Relaxed structures: Pm-3m Ti3AlC(100) on Pm-3m CuAu3(110)

4 cells of Ti3AlC(100) on 3 of CuAu3(110), with [011] along [1-10]; the film is strained by +1.9% and −3.9% in the plane and +0.9% along its normal. The learned potential PET-MAD placed the film on the substrate, for up to three pairs of terminations. DFT then relaxed up to 6 Å on each side of the interface, with the rest of the substrate held and the rest of the film rigid, and the same atoms of each slab alone.

The interface (12 Al, 45 Au, 12 C, 15 Cu and 36 Ti atoms), relaxed in r2SCAN+rVV10:
120
Lattice="0 5.6551 0 -11.9963 0 0 0 0 38.4" pbc="T T F"
Au -9.996 1.36 6.823
Au -5.997 1.36 6.823
Au -1.999 1.36 6.823
Au -9.996 4.301 6.827
Au -5.997 4.301 6.827
Au -1.998 4.301 6.827
Cu -7.998 0.005 8.1
Cu -3.999 0.005 8.1
Cu 0 0.005 8.1
Au -7.997 2.829 8.133
Au -3.998 2.829 8.133
Au 0.001 2.829 8.133
Au -9.997 1.426 9.63
Au -5.999 1.426 9.63
Au -2 1.426 9.63
Au -9.998 4.231 9.63
Au -5.999 4.231 9.63
Au -2 4.231 9.63
Au -7.997 0.001 11.011
Au -3.998 0.001 11.011
Au 0 0.001 11.011
Cu -7.999 2.83 11.017
Cu -4 2.83 11.017
Cu -0.001 2.83 11.017
Au -9.997 1.414 12.438
Au -5.998 1.414 12.438
Au -1.999 1.414 12.438
Au -9.997 4.241 12.438
Au -5.998 4.241 12.438
Au -1.999 4.241 12.438
Cu -7.998 0 13.852
Cu -3.999 0 13.852
Cu 0 0 13.852
Au -7.998 2.828 13.852
Au -3.999 2.828 13.852
Au 0 2.828 13.852
Au -2.078 1.419 15.244
Au -9.916 1.43 15.286
Au -9.91 4.25 15.262
Au -2.07 4.239 15.255
Au -6 4.258 15.322
Au -5.996 1.435 15.352
Au -0.001 0.005 16.442
Cu -0.007 2.808 16.547
Cu -7.944 2.826 16.64
Au -4.04 0.034 16.746
Cu -4.024 2.839 16.679
Au -7.947 0.008 16.783
Au -1.775 1.366 18.041
Au -10.226 1.377 18.127
Au -10.3 4.237 18.057
Au -1.798 4.233 18.058
Au -5.904 4.126 18.302
Au -6.039 1.224 18.679
Au -8.248 2.904 19.279
Au -3.7 2.76 19.382
Cu -8.417 5.582 19.377
Cu -3.644 5.634 19.373
Au -0.058 2.797 19.736
Cu -0.058 5.619 19.667
Al -1.88 4.229 20.941
Ti -1.875 1.338 20.964
Al -10.284 1.351 20.968
Ti -10.245 4.235 20.97
Ti -4.895 4.249 21.127
Ti -7.36 1.366 21.17
Al -4.681 1.364 21.282
Al -7.546 4.221 21.367
Ti -0.095 2.789 22.867
Ti -0.098 5.618 22.877
C -1.582 1.379 23.049
C -10.611 4.204 23.045
Ti -3.09 2.795 23.139
Ti -3.095 5.622 23.136
C -7.597 1.38 23.194
Ti -9.107 2.788 23.182
C -4.595 4.206 23.156
Ti -9.11 5.627 23.186
Ti -6.091 2.791 23.27
Ti -6.092 5.624 23.288
Al -10.64 1.38 25.187
Ti -7.649 1.378 25.245
Al -4.564 1.381 25.248
Ti -1.538 1.38 25.162
Ti -10.668 4.206 25.166
Ti -4.529 4.208 25.228
Al -1.562 4.207 25.176
Al -7.618 4.205 25.252
C -7.596 1.379 27.294
C -1.598 1.379 27.294
Ti -9.095 2.793 27.287
Ti -6.095 2.792 27.285
Ti -3.097 2.793 27.287
Ti -0.097 2.792 27.285
C -10.595 4.207 27.294
C -4.597 4.207 27.294
Ti -9.094 5.62 27.285
Ti -6.096 5.621 27.287
Ti -3.096 5.62 27.285
Ti -0.098 5.621 27.287
Al -10.592 1.381 29.395
Ti -7.594 1.379 29.364
Al -4.594 1.381 29.395
Ti -1.596 1.379 29.364
Ti -10.593 4.207 29.364
Al -7.593 4.208 29.395
Ti -4.595 4.207 29.364
Al -1.595 4.208 29.395
Ti -9.092 2.793 31.312
Ti -6.093 2.794 31.313
Ti -3.094 2.793 31.312
Ti -0.095 2.794 31.313
Ti -9.092 5.622 31.313
Ti -6.093 5.62 31.312
Ti -3.094 5.622 31.313
Ti -0.095 5.62 31.312
C -7.593 1.382 31.603
C -1.594 1.382 31.603
C -10.592 4.209 31.603
C -4.593 4.209 31.603

The strained slab of Pm-3m Ti3AlC(100) alone (12 Al, 12 C and 36 Ti atoms), relaxed in r2SCAN+rVV10:
60
Lattice="0 5.6551 0 -11.9963 0 0 0 0 24" pbc="T T F"
Ti -7.593 1.382 6.717
Ti -1.595 1.382 6.717
Ti -10.592 4.21 6.717
Ti -4.594 4.21 6.717
Al -10.592 1.382 6.818
Al -4.594 1.382 6.818
Al -7.593 4.209 6.818
Al -1.595 4.21 6.818
C -7.594 1.381 8.773
C -1.596 1.381 8.773
Ti -9.093 2.796 8.781
Ti -6.094 2.795 8.782
Ti -3.094 2.796 8.781
Ti -0.096 2.795 8.782
C -10.593 4.209 8.773
C -4.595 4.209 8.773
Ti -9.093 5.623 8.782
Ti -6.094 5.623 8.781
Ti -3.095 5.623 8.782
Ti -0.095 5.623 8.781
Al -10.593 1.381 10.869
Ti -7.593 1.381 10.851
Al -4.595 1.381 10.869
Ti -1.595 1.381 10.851
Ti -10.592 4.209 10.851
Al -7.594 4.209 10.869
Ti -4.594 4.209 10.851
Al -1.596 4.209 10.869
C -7.594 1.382 12.946
C -1.596 1.382 12.946
Ti -9.094 2.795 12.939
Ti -6.093 2.794 12.938
Ti -3.095 2.795 12.939
Ti -0.095 2.794 12.938
C -10.593 4.209 12.946
C -4.595 4.209 12.946
Ti -9.093 5.622 12.938
Ti -6.094 5.623 12.939
Ti -3.094 5.622 12.938
Ti -0.096 5.623 12.939
Al -10.59 1.383 15.047
Ti -7.592 1.381 15.017
Al -4.592 1.383 15.047
Ti -1.594 1.381 15.017
Ti -10.591 4.209 15.017
Al -7.591 4.21 15.047
Ti -4.593 4.209 15.017
Al -1.593 4.21 15.047
Ti -9.09 2.795 16.964
Ti -6.091 2.796 16.965
Ti -3.092 2.795 16.964
Ti -0.093 2.796 16.965
Ti -9.09 5.624 16.965
Ti -6.091 5.622 16.964
Ti -3.092 5.624 16.965
Ti -0.093 5.622 16.964
C -7.591 1.384 17.255
C -1.593 1.384 17.255
C -10.59 4.212 17.255
C -4.592 4.212 17.255

The interface (12 Al, 45 Au, 12 C, 15 Cu and 36 Ti atoms), relaxed in r2SCAN+rVV10:
120
Lattice="0 5.6551 0 -11.9963 0 0 0 0 38.4" pbc="T T F"
Au -7.997 5.654 6.791
Au -3.998 5.654 6.791
Au 0.001 5.654 6.791
Cu -11.995 2.828 6.938
Cu -7.996 2.828 6.938
Cu -3.998 2.828 6.938
Au -9.997 1.435 7.965
Au -5.998 1.435 7.965
Au -1.999 1.435 7.965
Au -9.996 4.219 7.967
Au -5.997 4.219 7.967
Au -1.999 4.219 7.967
Cu -8.003 0.001 9.51
Cu -4.004 0.001 9.51
Cu -0.005 0.001 9.51
Au -7.998 2.828 9.547
Au -3.999 2.828 9.547
Au 0 2.828 9.547
Au -9.998 1.402 10.886
Au -5.999 1.402 10.886
Au -2 1.402 10.886
Au -9.998 4.251 10.887
Au -5.999 4.251 10.887
Au -2 4.251 10.887
Au -7.998 0 12.309
Au -3.999 0 12.309
Au 0 0 12.309
Cu -7.998 2.828 12.309
Cu -3.999 2.828 12.309
Cu 0 2.828 12.309
Au -9.997 1.414 13.723
Au -5.998 1.414 13.723
Au -1.999 1.414 13.723
Au -9.997 4.241 13.723
Au -5.998 4.241 13.723
Au -1.999 4.241 13.723
Cu -4.009 0.012 15.113
Cu -0.045 0.001 15.082
Au -7.938 2.821 15.142
Au -4 2.825 15.082
Au -0.066 2.825 15.148
Cu -7.933 5.654 15.085
Au -9.986 1.427 16.485
Au -9.975 4.213 16.478
Au -5.858 1.41 16.602
Au -2.148 1.417 16.613
Au -5.857 4.264 16.585
Au -2.16 4.279 16.571
Au -11.906 5.625 17.762
Au -8.074 5.652 17.783
Cu -11.805 2.822 17.86
Cu -8.115 2.831 17.89
Cu -4.004 2.85 18.255
Au -3.977 0.039 18.526
Au -6.32 4.22 19.341
Au -1.651 4.16 19.303
Au -6.353 1.446 19.359
Au -1.552 1.437 19.359
Au -9.967 1.425 19.481
Au -9.965 4.226 19.482
Al -8.179 2.826 20.932
Ti -11.719 2.833 20.962
Al -11.692 5.654 20.977
Ti -8.185 5.651 20.954
Ti -5.124 2.83 21.191
Ti -2.71 5.638 21.192
Al -5.372 0 21.321
Al -2.472 2.822 21.378
Ti -9.931 1.406 22.911
Ti -9.921 4.237 22.913
C -11.404 2.827 23.055
C -8.444 5.654 23.055
Ti -6.949 1.418 23.154
Ti -0.912 1.411 23.184
C -5.436 2.825 23.204
Ti -6.943 4.24 23.155
Ti -0.907 4.247 23.181
C -2.425 5.653 23.209
Ti -3.937 1.405 23.305
Ti -3.932 4.241 23.307
Ti -11.363 2.826 25.181
Al -8.466 2.826 25.2
Al -11.382 5.654 25.205
Ti -8.484 5.653 25.177
Ti -5.502 2.825 25.257
Al -2.402 2.826 25.268
Al -5.464 5.653 25.268
Ti -2.368 5.654 25.261
Ti -9.928 1.412 27.306
Ti -6.928 1.411 27.305
Ti -3.93 1.412 27.306
Ti -0.93 1.411 27.305
C -11.428 2.826 27.313
C -5.43 2.826 27.313
Ti -9.927 4.239 27.305
Ti -6.929 4.24 27.306
Ti -3.929 4.239 27.305
Ti -0.931 4.24 27.306
C -8.429 5.654 27.313
C -2.431 5.654 27.313
Al -11.425 0 29.414
Al -5.427 0 29.414
Ti -11.426 2.826 29.384
Al -8.426 2.827 29.414
Ti -5.428 2.826 29.384
Al -2.428 2.827 29.414
Ti -8.427 5.654 29.384
Ti -2.429 5.654 29.384
Ti -9.925 1.412 31.331
Ti -6.926 1.413 31.332
Ti -3.927 1.412 31.331
Ti -0.928 1.413 31.332
Ti -9.925 4.241 31.332
Ti -6.926 4.24 31.331
Ti -3.927 4.241 31.332
Ti -0.928 4.24 31.331
C -8.426 0.001 31.622
C -2.427 0.001 31.622
C -11.425 2.829 31.622
C -5.426 2.829 31.622

The interface (12 Al, 45 Au, 12 C, 15 Cu and 36 Ti atoms), relaxed in r2SCAN+rVV10:
120
Lattice="0 5.6551 0 -11.9963 0 0 0 0 40.32" pbc="T T F"
Au -9.993 4.532 7.374
Au -5.995 4.532 7.374
Au -1.996 4.532 7.374
Au -11.994 2.819 8.469
Au -7.995 2.819 8.469
Au -3.996 2.819 8.469
Cu -11.993 5.654 8.601
Cu -7.994 5.654 8.601
Cu -3.995 5.654 8.601
Au -9.995 1.325 9.715
Au -5.996 1.325 9.715
Au -1.998 1.325 9.715
Au -9.997 4.126 10.046
Au -5.999 4.126 10.046
Au -2 4.126 10.046
Au -7.997 0.047 11.343
Au -3.998 0.047 11.343
Au 0.001 0.047 11.343
Cu -7.998 2.774 11.336
Cu -3.999 2.774 11.336
Cu 0 2.774 11.336
Au -9.997 1.414 12.76
Au -5.998 1.414 12.76
Au -1.999 1.414 12.76
Au -9.997 4.241 12.76
Au -5.998 4.241 12.76
Au -1.999 4.241 12.76
Cu -7.998 0 14.174
Cu -3.999 0 14.174
Cu 0 0 14.174
Au -7.998 2.828 14.174
Au -3.999 2.828 14.174
Au 0 2.828 14.174
Au -10.045 1.39 15.579
Au -1.977 1.454 15.583
Au -10.039 4.201 15.626
Au -1.99 4.241 15.565
Au -6.001 1.453 15.739
Au -5.994 4.239 15.705
Cu -8.127 2.729 16.848
Au -3.906 0.045 16.861
Cu -3.862 2.858 16.912
Au -8.066 5.641 16.902
Au -0.068 5.654 16.899
Cu -0.089 2.8 16.965
Au -10.31 1.426 18.472
Au -1.796 1.412 18.626
Au -10.539 4.154 18.604
Au -1.784 4.204 18.605
Cu -7.531 1.405 18.981
Au -4.913 1.53 18.953
Au -7.401 3.96 18.958
Au -4.696 4.251 19.002
Cu -0.155 2.796 20.427
Au -9.149 5.63 20.499
Cu -3.082 0.017 20.55
Au -0.191 5.644 20.601
Au -9.204 2.781 20.72
Au -3.074 2.796 20.728
Au -6.208 0.022 20.812
Ti -4.669 1.421 22.443
Ti -4.67 4.208 22.426
Ti -10.696 1.379 22.478
Ti -7.66 1.423 22.499
Ti -1.642 1.383 22.508
C -0.159 2.807 22.489
Ti -10.694 4.222 22.487
Ti -7.658 4.194 22.482
Ti -1.644 4.231 22.498
C -6.165 2.813 22.646
C -3.181 5.635 22.561
C -9.163 5.632 22.716
Al -9.176 2.807 24.696
Ti -6.159 2.814 24.712
Al -3.171 2.81 24.666
Ti -0.168 2.807 24.658
Ti -9.155 5.633 24.736
Al -6.165 5.638 24.697
Ti -3.205 5.635 24.671
Al -0.177 5.635 24.669
Ti -10.678 1.394 26.79
Ti -7.671 1.394 26.81
Ti -4.669 1.397 26.802
Ti -1.677 1.395 26.773
C -6.172 2.809 26.785
C -0.18 2.809 26.762
Ti -10.678 4.223 26.789
Ti -7.67 4.225 26.812
Ti -4.67 4.223 26.803
Ti -1.679 4.221 26.775
C -9.176 5.637 26.795
C -3.172 5.637 26.765
Al -9.175 2.81 28.859
Ti -6.173 2.809 28.868
Al -3.176 2.81 28.859
Ti -0.175 2.809 28.868
Ti -9.172 5.637 28.868
Al -6.176 5.637 28.859
Ti -3.174 5.637 28.868
Al -0.177 5.637 28.859
Ti -10.673 1.398 30.947
Ti -7.676 1.396 30.946
Ti -4.675 1.398 30.947
Ti -1.678 1.396 30.946
Ti -10.675 4.223 30.946
Ti -7.674 4.225 30.947
Ti -4.677 4.223 30.946
Ti -1.676 4.225 30.947
C -6.177 2.809 30.954
C -0.179 2.809 30.954
C -9.176 5.637 30.954
C -3.178 5.637 30.954
Al -9.174 2.812 32.914
Al -3.176 2.812 32.914
Al -6.175 5.64 32.914
Al -0.176 5.64 32.914
Ti -6.175 2.813 32.985
Ti -0.176 2.813 32.985
Ti -9.174 5.641 32.985
Ti -3.176 5.641 32.985

The strained slab of Pm-3m Ti3AlC(100) alone (12 Al, 12 C and 36 Ti atoms), relaxed in r2SCAN+rVV10:
60
Lattice="0 5.6551 0 -11.9963 0 0 0 0 24" pbc="T T F"
C -6.202 2.811 6.686
C -0.204 2.811 6.686
C -9.201 5.639 6.686
C -3.203 5.639 6.686
Ti -10.701 1.398 7.013
Ti -7.702 1.398 7.013
Ti -4.702 1.398 7.013
Ti -1.704 1.398 7.013
Ti -10.701 4.225 7.013
Ti -7.702 4.225 7.013
Ti -4.703 4.225 7.013
Ti -1.703 4.225 7.013
Al -9.201 2.811 8.958
Ti -6.202 2.811 8.954
Al -3.203 2.811 8.958
Ti -0.204 2.811 8.954
Ti -9.201 5.639 8.954
Al -6.202 5.639 8.958
Ti -3.203 5.639 8.954
Al -0.204 5.639 8.958
C -6.202 2.812 11.047
C -0.204 2.812 11.047
C -9.201 5.639 11.047
C -3.203 5.639 11.047
Ti -10.701 1.398 11.052
Ti -7.701 1.397 11.053
Ti -4.703 1.398 11.052
Ti -1.703 1.397 11.053
Ti -10.7 4.225 11.053
Ti -7.702 4.225 11.052
Ti -4.702 4.225 11.053
Ti -1.704 4.225 11.052
Al -9.202 2.811 13.128
Ti -6.201 2.811 13.137
Al -3.204 2.811 13.128
Ti -0.202 2.811 13.137
Ti -9.2 5.638 13.137
Al -6.203 5.639 13.128
Ti -3.202 5.638 13.137
Al -0.205 5.639 13.128
Ti -10.701 1.4 15.216
Ti -7.704 1.398 15.215
Ti -4.703 1.4 15.216
Ti -1.706 1.398 15.215
C -6.205 2.811 15.223
C -0.206 2.811 15.223
Ti -10.703 4.225 15.215
Ti -7.702 4.227 15.216
Ti -4.705 4.225 15.215
Ti -1.704 4.227 15.216
C -9.204 5.638 15.223
C -3.205 5.638 15.223
Al -9.201 2.814 17.183
Al -3.203 2.814 17.183
Al -6.202 5.642 17.183
Al -0.204 5.642 17.183
Ti -6.202 2.815 17.255
Ti -0.204 2.815 17.255
Ti -9.201 5.643 17.255
Ti -3.203 5.643 17.255
